Relaxed point defects in Ba2ScInSe4Te (Cmc21)

Each is one defect in a periodic cell, named by the atoms that it adds and removes. Nearby atoms may have rearranged, and its site needn't be the most stable one. Unless it was free, the lattice is the bulk crystal's, which may come from another functional.

In in place of one Se atom (Ba12In7Sc6Se23Te6, charge +1), loosely relaxed in r2SCAN+rVV10:
54
Lattice="-6.3406 -9.2934 0 6.3406 -9.2934 0 0 0 13.6102" pbc="T T T"
Se 0.006 -13.25 0.6
Se -2.132 -3.927 0.567
Se 2.079 -3.932 0.609
Se 2.144 -10.469 1.787
Se -0.014 -1.155 1.8
Se -2.116 -10.457 1.86
Sc -0.029 -3.892 2.346
Sc -2.119 -13.175 2.367
Sc 2.106 -13.204 2.353
Te -4.249 -6.864 2.422
Te -0.075 -6.815 2.42
Te 4.16 -6.82 2.393
In 0.037 -9.676 3.1
In 4.226 -9.678 3.136
In -4.261 -9.755 3.194
Se -0.01 -12.885 4.134
Se 2.089 -3.568 4.139
Se -2.161 -3.64 4.15
Ba -0.107 -16.014 5.125
Ba 2.059 -6.759 5.24
Ba -2.173 -6.798 5.272
Se -0.002 -9.255 5.602
Se 4.199 -9.25 5.648
Se -4.35 -9.221 5.707
Ba -2.153 -11.531 6.4
Ba -0.069 -2.37 6.417
Ba 2.076 -11.619 6.457
Se -2.158 -14.665 7.337
Se 1.848 -14.907 7.447
Se -0.055 -5.455 7.354
Se 2.276 -8.204 8.545
Se -1.826 -8.221 8.582
In 0.793 -17.007 8.856
Sc 2.025 -5.521 9.054
Sc -0.329 -14.3 9.213
Te -4.278 -11.979 9.192
Te 4.189 -11.946 9.203
Te -0.056 -11.588 9.248
Sc -2.125 -5.462 9.162
In -3.741 -9.369 9.899
In 4.503 -8.095 9.925
In 0.221 -8.549 10.095
Se 1.883 -15.088 10.835
Se -0.018 -5.783 10.937
Se -2.276 -14.883 10.996
Ba 2.126 -11.843 12.036
Ba -0.025 -2.531 12.053
Ba -2.106 -11.842 12.232
Se 4.224 -9.29 12.203
Se -4.17 -9.423 12.434
Se 0.015 -9.37 12.485
Ba -2.158 -7.047 13.248
Ba 0.001 -16.392 13.294
Ba 2.088 -7.059 13.319

In in place of one Se atom (Ba12In7Sc6Se23Te6, charge +3), loosely relaxed in r2SCAN+rVV10:
54
Lattice="-6.3406 -9.2934 0 6.3406 -9.2934 0 0 0 13.6102" pbc="T T T"
Se 1.959 -3.874 0.341
Se -1.937 -3.877 0.355
Se 0.002 -13.056 0.746
Se -2.169 -10.297 1.752
Se 2.195 -10.31 1.773
Se 0.01 -0.954 1.8
Sc -2.54 -13.005 2.035
Sc 2.57 -13.018 2.055
Sc 0.021 -3.759 2.2
Te 0.003 -6.718 2.467
Te -4.286 -6.493 2.613
Te 4.275 -6.484 2.625
In 0.01 -9.52 2.993
In -4.239 -10.132 3.339
In 4.266 -10.154 3.35
In 0.006 -13.757 3.473
Se 2.062 -3.494 4.044
Se -2.025 -3.509 4.056
Ba -2.086 -6.812 5.327
Ba 2.08 -6.809 5.329
Se 0 -9.406 5.509
Ba -0.001 -16.398 5.555
Se -4.13 -9.311 5.708
Se 4.135 -9.316 5.711
Ba -2.085 -11.621 6.63
Ba 2.091 -11.631 6.615
Ba 0.007 -2.275 6.664
Se 2.095 -14.752 7.357
Se -2.104 -14.749 7.355
Se -0.005 -5.424 7.367
Se -2.125 -8.248 8.604
Se 2.108 -8.245 8.598
Se -0.008 -17.576 8.672
Sc -0.009 -14.713 9.122
Sc -2.116 -5.424 9.106
Sc 2.1 -5.423 9.105
Te -4.177 -11.877 9.248
Te 4.187 -11.876 9.242
Te 0.017 -11.87 9.28
In -4.213 -8.414 10.138
In -0.006 -8.432 10.093
In 4.193 -8.42 10.133
Se -2.118 -15.067 10.968
Se 2.108 -15.065 10.971
Se -0.007 -5.792 10.952
Ba 0.001 -2.401 11.822
Ba -2.093 -11.784 11.946
Ba 2.11 -11.784 11.958
Se -4.229 -9.354 12.492
Se 0.004 -9.369 12.461
Se 4.226 -9.35 12.491
Ba -0.003 -16.298 13.413
Ba -2.12 -7.081 13.356
Ba 2.119 -7.075 13.353

In in place of one Se atom (Ba12In7Sc6Se23Te6, charge +5), relaxed in r2SCAN+rVV10:
54
Lattice="-6.3406 -9.2934 0 6.3406 -9.2934 0 0 0 13.6102" pbc="T T T"
Se -1.952 -3.802 0.316
Se 1.912 -3.915 0.363
Se 0.021 -13.091 0.779
Se 2.176 -10.307 1.775
Se -0.003 -0.926 1.775
Se -2.15 -10.413 1.885
Sc -2.622 -13.097 2.112
Sc 2.575 -13.004 2.056
Sc -0.045 -3.726 2.194
Te -0.049 -6.693 2.459
Te 4.267 -6.555 2.647
Te -4.252 -6.506 2.639
In 0.03 -9.457 3.014
In -4.294 -10.069 3.326
In 4.26 -10.116 3.332
In 0.009 -13.842 3.43
Se 1.935 -3.54 4.048
Se -2.052 -3.494 4.076
Ba 2.064 -6.839 5.311
Ba -2.078 -6.749 5.374
Ba 0.051 -16.473 5.545
Se -0.02 -9.379 5.545
Se -4.03 -9.358 5.729
Se 4.146 -9.333 5.716
Ba -2.012 -11.831 6.001
Ba 2.073 -11.573 6.579
Ba 0.06 -2.219 6.652
Se -2.087 -14.867 7.314
Se 2.029 -14.67 7.401
Se 0.07 -5.331 7.432
Se 2.083 -8.341 8.616
Se -2.116 -8.118 8.604
Se 0.028 -17.691 8.704
Sc -0.082 -14.895 9.101
Sc 2.195 -5.593 9.083
Sc -2.123 -5.367 9.122
Te -3.491 -11.918 9.153
Te -0.641 -11.904 9.188
Te 4.154 -11.803 9.241
In -0.031 -8.245 10.126
In 4.191 -8.501 10.163
In -4.168 -8.257 10.17
Se -2.109 -15.136 10.966
Se 2.045 -14.958 10.975
Se 0.055 -5.673 10.964
Ba 0.08 -2.37 11.78
Ba 2.061 -11.735 11.979
Ba -2.083 -11.712 12.314
Se -0.008 -9.304 12.433
Se 4.249 -9.412 12.521
Se -4.205 -9.306 12.472
Ba -2.127 -7.001 13.339
Ba -0.006 -16.328 13.445
Ba 2.147 -7.112 13.386

In in place of one Se atom (Ba12In7Sc6Se23Te6, charge -1), relaxed in r2SCAN+rVV10:
54
Lattice="-6.3406 -9.2934 0 6.3406 -9.2934 0 0 0 13.6102" pbc="T T T"
Se 0.003 -13.169 0.486
Se -2.1 -3.87 0.504
Se 2.103 -3.87 0.511
Se -2.056 -10.383 1.74
Se 2.084 -10.378 1.727
Se 0.006 -1.097 1.782
Sc -2.101 -13.197 2.222
Sc 2.113 -13.198 2.217
Sc 0.003 -3.907 2.233
Te -4.233 -6.756 2.46
Te 4.204 -6.76 2.456
Te -0.015 -6.741 2.5
In -4.181 -10.075 3.22
In 4.195 -10.068 3.219
In 0.015 -10.173 3.274
Se 0.006 -12.833 4.098
Se -2.176 -3.545 4.063
Se 2.183 -3.542 4.065
Ba -0.014 -16.049 5.167
Ba -2.155 -6.817 5.265
Ba 2.129 -6.82 5.263
Se -4.289 -9.283 5.634
Se -0.004 -9.27 5.639
Se 4.278 -9.287 5.635
Ba 0.003 -2.515 6.291
Ba -2.132 -11.57 6.58
Ba 2.123 -11.586 6.574
Se -0.017 -5.505 7.333
Se -2.046 -14.771 7.383
Se 2.004 -14.796 7.404
In 0.01 -18.454 8.287
Se -2.104 -8.174 8.635
Se 2.096 -8.166 8.637
Sc -2.126 -5.435 9.11
Sc 2.081 -5.425 9.093
Sc -0.035 -14.602 9.202
Te -4.277 -11.861 9.206
Te 4.288 -11.853 9.193
Te 0 -11.814 9.257
In -4.382 -8.31 10.098
In -0.004 -8.32 10.085
In 4.386 -8.232 10.068
Se -2.177 -14.906 10.994
Se 2.123 -14.937 10.999
Se -0.019 -5.698 10.959
Ba -2.139 -11.732 11.992
Ba 2.145 -11.743 11.979
Ba 0.002 -2.387 12.029
Se -0.002 -9.326 12.414
Se -4.168 -9.306 12.535
Se 4.166 -9.295 12.478
Ba -0.01 -16.353 13.364
Ba -2.106 -7.032 13.383
Ba 2.092 -7.033 13.381

In in place of one Se atom (Ba12In7Sc6Se23Te6, charge -3), relaxed in r2SCAN+rVV10:
54
Lattice="-6.3406 -9.2934 0 6.3406 -9.2934 0 0 0 13.6102" pbc="T T T"
Se -0.053 -13.301 0.516
Se -2.116 -3.93 0.56
Se 2.101 -3.914 0.555
Se 2.005 -10.489 1.564
Se -2.148 -10.373 1.735
Se -0.099 -1.11 1.886
Sc -2.137 -13.169 2.276
Sc 2.098 -13.116 2.261
Sc -0.037 -3.836 2.348
Te -4.225 -6.782 2.396
Te 0.011 -6.77 2.453
Te 4.25 -6.718 2.454
In 0.026 -9.978 3.102
In -4.278 -9.902 3.179
In 3.992 -9.806 3.485
Se 0.013 -12.72 4.108
Se -2.127 -3.539 4.149
Se 2.144 -3.515 4.127
Ba 0.079 -15.839 5.154
Ba -2.08 -6.722 5.24
Ba 2.221 -6.836 5.277
Se 0.043 -9.219 5.536
Se -4.208 -9.188 5.628
Se 4.7 -9.053 6.239
Ba -2.073 -11.466 6.543
Ba 0.104 -2.395 6.519
Ba 2.273 -11.352 6.57
Se -2.142 -14.58 7.318
Se 2.17 -14.524 7.292
Se 0.029 -5.472 7.351
In -0.175 -17.269 8.236
Se -2.148 -8.193 8.555
Se 2.081 -8.246 8.667
Sc 0.011 -14.536 9.106
Sc 2.182 -5.551 9.111
Sc -2.193 -5.483 9.099
Te 0.034 -11.669 9.235
Te -4.176 -11.999 9.281
Te 4.297 -11.92 9.319
In -4.441 -9.079 9.712
In -0.071 -8.517 10.033
In 4.342 -8.892 10.062
Se -2.112 -15.011 10.945
Se 2.06 -15.04 10.893
Se -0.024 -5.793 10.95
Ba 2.079 -11.887 12.047
Ba -2.114 -11.851 12.052
Ba 0.007 -2.513 12.118
Se -4.198 -9.373 12.328
Se -0.02 -9.373 12.429
Se 4.129 -9.441 12.586
Ba -0.024 -16.423 13.242
Ba -2.142 -7.068 13.281
Ba 2.11 -7.057 13.324

In in place of one Se atom (Ba12In7Sc6Se23Te6, charge -2, atomic moments summing to 0.6 μB), loosely relaxed in r2SCAN+rVV10:
54
Lattice="-6.3406 -9.2934 0 6.3406 -9.2934 0 0 0 13.6102" pbc="T T T"
Se -0.02 -13.242 0.542
Se -2.104 -3.903 0.571
Se 2.102 -3.905 0.562
Se -2.109 -10.411 1.745
Se 2.058 -10.444 1.671
Se -0.03 -1.131 1.857
Sc -2.135 -13.19 2.304
Sc 2.105 -13.135 2.277
Sc 0.008 -3.879 2.336
Te -4.208 -6.789 2.406
Te 4.223 -6.773 2.447
Te -0.007 -6.796 2.462
In 0.013 -9.907 3.141
In -4.224 -9.796 3.163
In 4.129 -9.891 3.35
Se 0.017 -12.731 4.109
Se -2.133 -3.514 4.145
Se 2.148 -3.546 4.135
Ba 0.054 -15.852 5.119
Ba 2.181 -6.795 5.273
Ba -2.109 -6.741 5.275
Se -4.252 -9.207 5.646
Se 0.028 -9.221 5.591
Se 4.552 -9.129 5.9
Ba -2.099 -11.513 6.535
Ba 0.072 -2.42 6.491
Ba 2.214 -11.429 6.588
Se -2.113 -14.661 7.342
Se 2.117 -14.605 7.331
Se 0.011 -5.491 7.374
In -0.154 -17.473 8.093
Se -2.128 -8.172 8.583
Se 2.069 -8.212 8.662
Sc 0.001 -14.576 9.12
Sc 2.16 -5.503 9.122
Sc -2.184 -5.45 9.125
Te 0.01 -11.739 9.238
Te -4.195 -11.937 9.263
Te 4.293 -11.88 9.282
In -4.417 -8.93 9.826
In 4.341 -8.681 10.089
In -0.057 -8.463 10.064
Se 2.051 -15.046 10.909
Se -2.113 -15.032 10.967
Se -0.018 -5.777 10.954
Ba 2.105 -11.866 12.016
Ba -2.116 -11.849 12.038
Ba 0 -2.495 12.073
Se -4.186 -9.379 12.417
Se -0.017 -9.378 12.438
Se 4.142 -9.413 12.574
Ba -0.012 -16.397 13.276
Ba 2.102 -7.056 13.335
Ba -2.136 -7.047 13.278

In in place of one Te atom (Ba12In7Sc6Se24Te5, charge +1), relaxed in r2SCAN+rVV10:
54
Lattice="-6.3406 -9.2934 0 6.3406 -9.2934 0 0 0 13.6102" pbc="T T T"
Se 2.115 -3.905 0.617
Se 0.003 -13.216 0.672
Se -2.058 -3.96 0.666
Se -2.081 -10.416 1.8
Se 0.038 -1.125 1.799
Se 2.145 -10.455 1.919
Sc 2.147 -13.201 2.415
Sc -2.128 -13.137 2.395
Te -4.198 -6.794 2.431
Te -0.019 -6.76 2.424
Te 4.143 -6.758 2.396
Sc 0.048 -3.835 2.395
In -4.198 -9.62 3.121
In -0.002 -9.529 3.091
In 4.3 -9.531 3.087
Se -0.023 -12.863 4.151
Se -2.051 -3.579 4.17
Se 2.124 -3.518 4.195
Ba -0.016 -15.939 5.287
Ba -2.165 -6.654 5.35
Ba 2.12 -6.635 5.346
Se -4.248 -9.175 5.623
Se -0.029 -9.137 5.613
Se 4.271 -9.13 5.602
Ba 2.162 -11.422 6.051
Ba -2.106 -11.487 6.397
Ba -0.019 -2.186 6.527
Se -0.057 -5.283 7.45
Se -2.061 -14.55 7.491
Se 1.931 -14.433 7.499
Se -0.05 -17.67 8.617
Se -2.194 -8.041 8.558
Se 2.115 -7.959 8.557
Te 3.762 -11.713 9.233
In 0.005 -9.478 9.233
Sc -2.114 -5.442 9.249
Sc 2.017 -5.351 9.218
Sc -0.13 -15.076 9.259
In 0.692 -12.293 9.262
Te -4.098 -11.716 9.257
In -4.194 -8.826 10.009
In 4.079 -8.804 9.999
Se -2.161 -15.054 11.012
Se 2.103 -15.108 10.996
Se -0.056 -5.552 10.989
Se 0.026 -9.45 11.899
Ba -0.005 -2.506 12.114
Ba -2.084 -11.89 12.155
Ba 2.171 -11.848 12.411
Se -4.211 -9.383 12.484
Se 4.228 -9.333 12.479
Ba -2.048 -7.111 13.2
Ba 2.019 -7.061 13.188
Ba 0.005 -16.328 13.333

In in place of one Te atom (Ba12In7Sc6Se24Te5, charge +3), relaxed in r2SCAN+rVV10:
54
Lattice="-6.3406 -9.2934 0 6.3406 -9.2934 0 0 0 13.6102" pbc="T T T"
Se 0.006 -13.233 0.626
Se 2.116 -3.97 0.596
Se -2.025 -4.026 0.651
Se -2.076 -10.455 1.801
Se 0.041 -1.19 1.813
Se 2.149 -10.512 1.9
Sc 2.151 -13.262 2.398
Sc -2.119 -13.188 2.378
Te -4.222 -6.856 2.431
Te 4.176 -6.809 2.413
Sc 0.068 -3.907 2.402
Te -0.019 -6.866 2.463
In -4.198 -9.705 3.141
In 4.293 -9.597 3.089
In 0.011 -9.678 3.159
Se -0.015 -12.927 4.115
Se -2.035 -3.673 4.138
Se 2.139 -3.588 4.174
Ba -0.026 -16.055 5.202
Ba -2.139 -6.754 5.288
Ba 2.094 -6.727 5.288
Se -4.237 -9.247 5.644
Se 4.251 -9.22 5.61
Se 0.004 -9.246 5.683
Ba 2.191 -11.594 6.045
Ba -2.098 -11.577 6.363
Ba -0.012 -2.28 6.475
Se -2.083 -14.652 7.429
Se 1.903 -14.548 7.378
Se -0.078 -5.393 7.533
Se 2.079 -8.212 8.516
Se -2.274 -8.056 8.507
Se -0.062 -17.657 8.584
Sc -0.065 -15.078 9.123
Sc -2.447 -5.322 9.09
Sc 2.154 -5.341 9.105
In 0.773 -10.945 9.214
Te -4.104 -11.771 9.252
Te 3.889 -11.682 9.251
In -0.124 -7.848 9.88
In -4.244 -8.907 9.982
In 4.14 -8.66 10.092
Se -2.146 -15.11 10.93
Se 1.975 -14.987 10.943
Se -0.029 -5.591 11.079
Se 0.103 -9.575 11.785
Ba -2.133 -11.94 12.186
Ba 0.008 -2.494 12.153
Ba 2.25 -11.976 12.403
Se -4.191 -9.369 12.458
Se 4.223 -9.374 12.512
Ba -0.002 -16.346 13.341
Ba -2.083 -7.131 13.343
Ba 2.064 -7.12 13.34

In in place of one Te atom (Ba12In7Sc6Se24Te5, charge -1), relaxed in r2SCAN+rVV10:
54
Lattice="-6.3406 -9.2934 0 6.3406 -9.2934 0 0 0 13.6102" pbc="T T T"
Se 0.007 -13.27 0.627
Se -2.101 -3.871 0.597
Se 2.118 -3.862 0.588
Se -2.07 -10.481 1.839
Se 2.112 -10.481 1.845
Se 0.023 -1.081 1.773
Sc 0.019 -3.804 2.324
Sc -2.092 -13.231 2.373
Sc 2.112 -13.233 2.371
Te -4.19 -6.844 2.441
Te 4.163 -6.842 2.439
Te -0.015 -6.726 2.386
In 0.019 -9.504 3.045
In -4.199 -9.835 3.194
In 4.243 -9.84 3.196
Se 0.006 -12.969 4.124
Se -2.053 -3.512 4.136
Se 2.079 -3.514 4.141
Ba -0.008 -16.059 5.262
Ba -2.103 -6.706 5.306
Ba 2.094 -6.696 5.315
Se -4.195 -9.209 5.649
Se 0.003 -9.219 5.57
Se 4.191 -9.207 5.651
Ba -2.071 -11.603 6.339
Ba 2.086 -11.611 6.306
Ba -0.001 -2.145 6.651
Se 2.124 -14.711 7.349
Se -2.134 -14.697 7.359
Se -0.018 -5.273 7.379
Se -0.012 -17.598 8.605
Se -2.064 -8.06 8.633
Se 2.036 -8.04 8.634
Sc -0.014 -14.829 9.066
In 0.073 -12.037 9.178
Sc -2.108 -5.37 9.161
Sc 2.046 -5.361 9.165
Te -3.967 -11.732 9.264
Te 3.925 -11.724 9.26
In -0.012 -9.368 9.764
In -4.172 -8.539 10.047
In 4.144 -8.531 10.04
Se -2.118 -15.076 10.923
Se 2.098 -15.09 10.925
Se -0.023 -5.529 10.949
Ba -0.001 -2.469 12.006
Ba -2.047 -11.811 12.187
Ba 2.068 -11.801 12.217
Se -0.002 -9.243 12.428
Se -4.206 -9.35 12.467
Se 4.198 -9.341 12.46
Ba -2.102 -6.971 13.206
Ba 2.082 -6.961 13.2
Ba -0.008 -16.363 13.328

In in place of one Te atom (Ba12In7Sc6Se24Te5, charge +2, atomic moments summing to 0.6 μB), relaxed in r2SCAN+rVV10:
54
Lattice="-6.3406 -9.2934 0 6.3406 -9.2934 0 0 0 13.6102" pbc="T T T"
Se 2.116 -3.887 0.61
Se -0.003 -13.173 0.663
Se -2.065 -3.93 0.66
Se -2.096 -10.412 1.815
Se 0.037 -1.139 1.805
Se 2.145 -10.47 1.985
Sc 2.145 -13.221 2.413
Sc -2.12 -13.121 2.395
Te -4.221 -6.808 2.417
Te -0.047 -6.787 2.419
Te 4.153 -6.742 2.382
Sc 0.043 -3.849 2.398
In -4.211 -9.642 3.138
In -0.022 -9.555 3.13
In 4.313 -9.493 3.068
Se -0.024 -12.879 4.15
Se -2.045 -3.636 4.159
Se 2.128 -3.542 4.187
Ba -0.022 -15.967 5.231
Ba -2.156 -6.705 5.32
Ba 2.095 -6.685 5.287
Se -4.235 -9.195 5.643
Se 4.282 -9.146 5.59
Se -0.03 -9.181 5.665
Ba 2.195 -11.451 6.012
Ba -2.097 -11.548 6.392
Ba -0.004 -2.221 6.452
Se -2.135 -14.633 7.435
Se 1.953 -14.487 7.45
Se -0.066 -5.318 7.425
Se -0.075 -17.676 8.578
Se -2.188 -8.053 8.618
Se 2.073 -8.074 8.565
Sc -0.203 -15.109 9.146
In 1.086 -12.436 9.242
Te -4.102 -11.781 9.236
Te 3.923 -11.691 9.228
Sc -2.077 -5.415 9.229
Sc 1.967 -5.421 9.18
In -0.025 -9.388 9.549
In -4.228 -8.993 9.907
In 4.094 -8.665 10.057
Se 1.974 -14.8 10.938
Se -2.172 -15.048 10.955
Se -0.062 -5.557 10.98
Se -0.024 -9.379 12.144
Ba 0.001 -2.491 12.134
Ba -2.111 -11.851 12.178
Se -4.241 -9.292 12.417
Ba 2.179 -11.722 12.482
Se 4.251 -9.287 12.503
Ba -2.107 -7.016 13.199
Ba 2.024 -7.009 13.23
Ba -0.001 -16.251 13.303

In in place of one Ba atom (Ba11In7Sc6Se24Te6, charge +1), relaxed in r2SCAN+rVV10:
54
Lattice="-6.3406 -9.2934 0 6.3406 -9.2934 0 0 0 13.6102" pbc="T T T"
Se 0.011 -13.274 0.478
Se -2.105 -3.885 0.531
Se 2.121 -3.888 0.531
In -0.007 -17.326 0.591
Se -2.089 -10.397 1.748
Se 2.127 -10.394 1.754
Se 0.012 -1.153 1.892
Sc -2.018 -13.18 2.185
Sc 2.042 -13.184 2.183
Sc 0.012 -4.043 2.245
Te -4.342 -6.839 2.29
Te 4.323 -6.823 2.285
Te -0.014 -6.833 2.39
In -4.131 -10.254 3.334
In 4.16 -10.276 3.349
In 0.015 -10.158 3.264
Se 0.013 -12.828 4.087
Se -2.128 -3.593 4.094
Se 2.152 -3.585 4.087
Ba -0.005 -16.069 5.217
Ba -2.13 -6.793 5.178
Ba 2.118 -6.794 5.174
Se -4.229 -9.241 5.639
Se 0 -9.238 5.624
Se 4.23 -9.24 5.643
Ba -2.109 -11.544 6.618
Ba 2.115 -11.542 6.622
Ba 0.005 -2.274 6.609
Se -2.122 -14.71 7.276
Se 2.109 -14.707 7.276
Se -0.008 -5.446 7.278
Se -0.013 -17.498 8.549
Se -2.177 -8.251 8.641
Se 2.151 -8.252 8.634
Sc -0.01 -14.67 9.048
Sc -2.133 -5.395 9.042
Sc 2.109 -5.392 9.037
Te -4.22 -11.835 9.289
Te 0.009 -11.832 9.298
Te 4.237 -11.839 9.29
In -0.011 -8.502 10.064
In -4.323 -8.287 10.144
In 4.295 -8.285 10.139
Se -2.152 -14.993 10.856
Se 2.128 -14.991 10.859
Se -0.009 -5.802 10.871
Ba -2.122 -11.797 12.034
Ba 2.136 -11.787 12.036
Ba 0.005 -2.633 11.972
Se -4.434 -9.266 12.522
Se -0.002 -9.343 12.462
Se 4.433 -9.26 12.519
Ba -2.174 -6.999 13.268
Ba 2.158 -7.001 13.272

In in place of one Sc atom (Ba12In7Sc5Se24Te6, charge -2), relaxed in r2SCAN+rVV10:
54
Lattice="-6.3406 -9.2934 0 6.3406 -9.2934 0 0 0 13.6102" pbc="T T T"
Se 0.008 -13.168 0.52
Se -2.108 -3.888 0.525
Se 2.124 -3.885 0.524
Se 0.015 -1.048 1.72
Se -2.109 -10.343 1.765
Se 2.136 -10.341 1.766
Sc -2.111 -13.186 2.257
Sc 2.138 -13.184 2.26
Sc 0.013 -3.873 2.253
Te -4.28 -6.718 2.482
Te -0.01 -6.706 2.457
Te 4.265 -6.72 2.481
In -4.239 -10.122 3.257
In 0.012 -10.135 3.262
In 4.266 -10.117 3.256
Se 0.009 -12.774 4.107
Se -2.095 -3.47 4.092
Se 2.114 -3.474 4.092
Ba -2.107 -6.769 5.194
Ba 2.097 -6.762 5.192
Ba -0.003 -15.954 5.422
Se -4.251 -9.211 5.614
Se 0.002 -9.229 5.62
Se 4.255 -9.205 5.612
Ba -2.142 -11.509 6.629
Ba 2.149 -11.5 6.631
Ba 0.003 -2.244 6.66
Se -2.337 -14.639 7.245
Se 2.334 -14.632 7.242
Se -0.002 -5.419 7.267
Se -2.148 -8.244 8.544
Se 2.133 -8.243 8.545
Se -0.004 -17.829 8.551
In -0.001 -14.63 9.072
Sc -2.043 -5.46 9.062
Sc 2.036 -5.462 9.063
Te -4.216 -11.906 9.293
Te 4.232 -11.904 9.294
Te 0.008 -11.605 9.278
In -0.007 -8.755 9.993
In -4.248 -8.315 10.067
In 4.239 -8.315 10.066
Se -0.003 -5.89 10.917
Se -2.347 -15.091 11.008
Se 2.34 -15.094 11.01
Ba -2.118 -11.827 11.993
Ba 2.13 -11.827 11.995
Ba 0.005 -2.585 11.963
Se -4.244 -9.376 12.398
Se 4.24 -9.377 12.398
Se -0.001 -9.383 12.496
Ba -0.004 -16.321 13.319
Ba -2.106 -7.087 13.39
Ba 2.097 -7.087 13.387

In in place of one Sc atom (Ba12In7Sc5Se24Te6, charge -1, atomic moments summing to 0.6 μB), relaxed in r2SCAN+rVV10:
54
Lattice="-6.3406 -9.2934 0 6.3406 -9.2934 0 0 0 13.6102" pbc="T T T"
Se 0.01 -13.177 0.526
Se -2.106 -3.885 0.525
Se 2.123 -3.882 0.524
Se 0.014 -1.055 1.738
Se -2.102 -10.35 1.766
Se 2.132 -10.349 1.764
Sc -2.108 -13.185 2.258
Sc 2.138 -13.182 2.262
Sc 0.015 -3.883 2.256
Te -4.259 -6.723 2.474
Te -0.009 -6.718 2.452
Te 4.247 -6.725 2.474
In -4.228 -10.122 3.26
In 0.014 -10.139 3.267
In 4.255 -10.12 3.26
Se 0.01 -12.78 4.114
Se -2.094 -3.48 4.103
Se 2.117 -3.481 4.102
Ba -2.103 -6.758 5.196
Ba 2.098 -6.753 5.195
Ba -0.007 -15.992 5.312
Se -4.241 -9.207 5.62
Se 0.003 -9.223 5.626
Se 4.243 -9.204 5.619
Ba -2.134 -11.513 6.608
Ba 2.145 -11.512 6.608
Ba 0.002 -2.233 6.638
Se -2.241 -14.669 7.276
Se 2.233 -14.671 7.274
Se -0.002 -5.406 7.293
Se -0.008 -17.663 8.566
Se -2.137 -8.242 8.559
Se 2.121 -8.243 8.557
In -0.003 -14.63 9.024
Sc -2.059 -5.434 9.067
Sc 2.049 -5.436 9.069
Te -4.215 -11.882 9.284
Te 4.232 -11.882 9.288
Te 0.008 -11.699 9.271
In -0.007 -8.692 10.012
In -4.239 -8.374 10.086
In 4.223 -8.373 10.087
Se -0.005 -5.859 10.903
Se -2.229 -15.092 10.958
Se 2.222 -15.093 10.96
Ba -2.114 -11.834 12.007
Ba 2.126 -11.834 12.009
Ba 0.005 -2.572 11.974
Se -4.233 -9.383 12.423
Se 4.231 -9.383 12.423
Se -0.001 -9.382 12.472
Ba -0.005 -16.343 13.36
Ba -2.108 -7.065 13.379
Ba 2.101 -7.066 13.378
